Relaxed surfaces of Cu8Al (I4/mmm)

Miller indices refer to the conventional cell with roughly a = 7.6 Å, c = 3.6 Å. A slab's termination, or an adsorbate's site, needn't be the most stable one. Unless it was free, the lattice is the bulk crystal's, which may come from another functional.

A (301) slab (5 Al and 40 Cu atoms), relaxed in r2SCAN:
45
Lattice="7.6441 0 0 3.8221 6.6286 0 0 0 22.4828" pbc="T T F"
Al 3.822 3.68 7
Cu 2.549 1.469 7.13
Cu 5.095 1.469 7.13
Cu 7.644 1.473 7.117
Cu 6.372 3.683 7.125
Cu 8.916 3.683 7.125
Cu 5.103 5.888 7.1
Cu 7.644 5.885 7.134
Cu 10.185 5.888 7.1
Cu 1.283 2.213 9.165
Cu 3.822 2.215 9.184
Cu 6.361 2.213 9.165
Cu 2.553 4.41 9.185
Cu 5.091 4.41 9.185
Cu 7.644 4.423 9.163
Al 3.822 6.623 9.158
Cu 6.375 6.626 9.169
Cu 8.913 6.626 9.169
Cu 1.28 0.737 11.242
Cu 3.822 0.742 11.228
Cu 6.364 0.737 11.242
Cu 2.554 2.95 11.241
Cu 5.09 2.95 11.241
Al 7.644 2.95 11.241
Cu 6.364 5.163 11.241
Cu 8.924 5.163 11.241
Cu 3.822 5.157 11.255
Cu 2.553 1.489 13.298
Cu 5.091 1.489 13.298
Cu 7.644 1.477 13.32
Cu 3.822 3.685 13.299
Cu 6.361 3.687 13.317
Cu 8.927 3.687 13.317
Cu 5.091 5.902 13.314
Al 7.644 5.906 13.325
Cu 10.197 5.902 13.314
Cu 7.644 0.015 15.349
Cu 2.541 0.012 15.383
Cu 5.103 0.012 15.383
Cu 6.372 2.216 15.358
Cu 8.916 2.216 15.358
Cu 5.095 4.431 15.353
Cu 7.644 4.427 15.365
Cu 10.194 4.431 15.353
Al 3.822 2.22 15.482

A (110) slab (3 Al and 24 Cu atoms), relaxed in r2SCAN:
27
Lattice="3.6105 0 0 1.8052 5.4052 0 0 0 28.5762" pbc="T T F"
Cu 0 0 7.12
Cu 1.805 1.813 7.139
Cu 3.61 3.592 7.139
Al 1.805 0 8.86
Cu 3.61 1.814 8.882
Cu 1.805 3.592 8.882
Cu 0 0 10.676
Cu 1.805 1.805 10.684
Cu 3.61 3.6 10.684
Cu 1.805 0 12.476
Cu 3.61 1.808 12.473
Cu 1.805 3.597 12.473
Al 0 0 14.288
Cu 1.805 1.815 14.288
Cu 3.61 3.59 14.288
Cu 1.805 0 16.101
Cu 3.61 1.808 16.103
Cu 1.805 3.597 16.103
Cu 0 0 17.9
Cu 1.805 1.805 17.892
Cu 3.61 3.6 17.892
Al 1.805 0 19.716
Cu 3.61 1.814 19.694
Cu 1.805 3.592 19.694
Cu 1.805 1.813 21.437
Cu 3.61 3.592 21.437
Cu 0 0 21.456

A (211) slab (5 Al and 40 Cu atoms), relaxed in r2SCAN:
45
Lattice="5.6987 0 0 -1.7156 7.4567 0 0 0 25.7305" pbc="T T F"
Cu 1.669 1.687 7.229
Cu 1.106 4.172 7.229
Cu 0.528 6.659 7.226
Al 3.926 7.436 7.797
Cu 5.11 2.485 7.895
Cu 4.547 4.963 7.916
Cu 3.449 0.784 8.69
Cu 2.869 3.276 8.697
Cu 2.302 5.756 8.698
Cu 1.153 1.558 9.609
Cu 0.578 4.061 9.584
Cu 0 6.543 9.601
Al 4.552 2.351 10.378
Cu 3.98 4.847 10.373
Cu 3.42 7.321 10.38
Cu 2.854 0.65 11.209
Cu 2.27 3.141 11.209
Cu 1.705 5.634 11.2
Cu 0.001 3.933 12.042
Cu -0.572 6.42 12.04
Cu 0.568 1.444 12.06
Cu 3.981 2.227 12.875
Al 3.411 4.718 12.865
Cu 2.842 7.21 12.856
Cu 2.271 0.536 13.671
Cu 1.696 3.016 13.691
Cu 1.123 5.504 13.689
Cu -0.014 1.33 14.522
Cu -0.581 3.802 14.531
Cu -1.146 6.295 14.522
Cu 3.402 2.115 15.351
Cu 2.842 4.59 15.357
Al 2.27 7.085 15.353
Cu 1.686 0.422 16.122
Cu 1.124 2.894 16.129
Cu 0.546 5.375 16.147
Cu 5.089 1.196 17.041
Cu 4.52 3.68 17.033
Cu 3.953 6.161 17.034
Cu 2.275 4.474 17.814
Cu 1.713 6.952 17.835
Al 2.896 2.001 17.934
Cu 1.17 0.292 18.501
Cu 0.596 2.777 18.505
Cu 0.018 5.264 18.502

A (101) slab (4 Al and 32 Cu atoms), relaxed in r2SCAN:
36
Lattice="5.6987 0 0 0.5719 5.6699 0 0 0 26.1185" pbc="T T F"
Cu 2.309 0.356 7.211
Cu 0.586 2.261 7.211
Cu 4.518 4.085 7.213
Al 6.263 5.663 8.004
Cu 3.992 1.892 8.156
Cu 2.284 3.782 8.156
Cu 1.737 1.571 9.273
Cu 5.723 3.457 9.271
Cu 4.013 5.347 9.271
Cu 5.148 1.203 10.328
Cu 3.422 3.095 10.339
Cu 1.714 5.001 10.328
Cu 2.842 0.864 11.424
Cu 1.144 2.741 11.424
Al 5.133 4.641 11.445
Cu 0.571 0.517 12.528
Cu 4.558 2.386 12.506
Cu 2.831 4.295 12.506
Cu 3.98 0.181 13.613
Cu 2.268 2.051 13.591
Cu 0.58 3.942 13.613
Cu 5.696 1.704 14.695
Al 3.977 3.596 14.673
Cu 2.267 5.496 14.695
Cu 3.39 1.364 15.79
Cu 1.697 3.236 15.79
Cu 5.687 5.143 15.78
Cu 1.102 0.996 16.845
Cu 5.096 2.89 16.847
Cu 3.387 4.781 16.847
Cu 4.546 0.675 17.963
Cu 1.128 4.455 17.963
Al 2.847 2.574 18.114
Cu 2.253 0.306 18.908
Cu 0.531 2.211 18.908
Cu 4.592 4.152 18.905
